Relaxed crystal structures

Ga2SbP (P-4m2), relaxed in r2SCAN+rVV10:
{"group": "P-4m2", "cell": {"a": 4.075, "c": 5.787}, "sites": [["Ga", "2g", 0, 0.5, 0.2761], ["Sb", "1a", 0, 0, 0], ["P", "1c", 0.5, 0.5, 0.5]]}

In2SbP (P-4m2), relaxed in r2SCAN+rVV10:
{"group": "P-4m2", "cell": {"a": 4.38, "c": 6.221}, "sites": [["In", "2g", 0, 0.5, 0.2748], ["Sb", "1a", 0, 0, 0], ["P", "1c", 0.5, 0.5, 0.5]]}
